Relaxed crystal structures

CuGeO3 (P-1), relaxed in r2SCAN+U+rVV10:
{"group": "P-1", "cell": {"a": 4.823, "b": 4.952, "c": 5.201, "alpha": 65.56, "beta": 88.22, "gamma": 62.19}, "sites": [["Cu", "2i", 0.1357, 0.2282, 0.4332], ["Ge", "2i", 0.3455, 0.8082, 0.0326], ["O", "2i", 0.0462, 0.9992, 0.2392], ["O", "2i", 0.3035, 0.2444, 0.774], ["O", "2i", 0.4098, 0.3714, 0.2125]]}
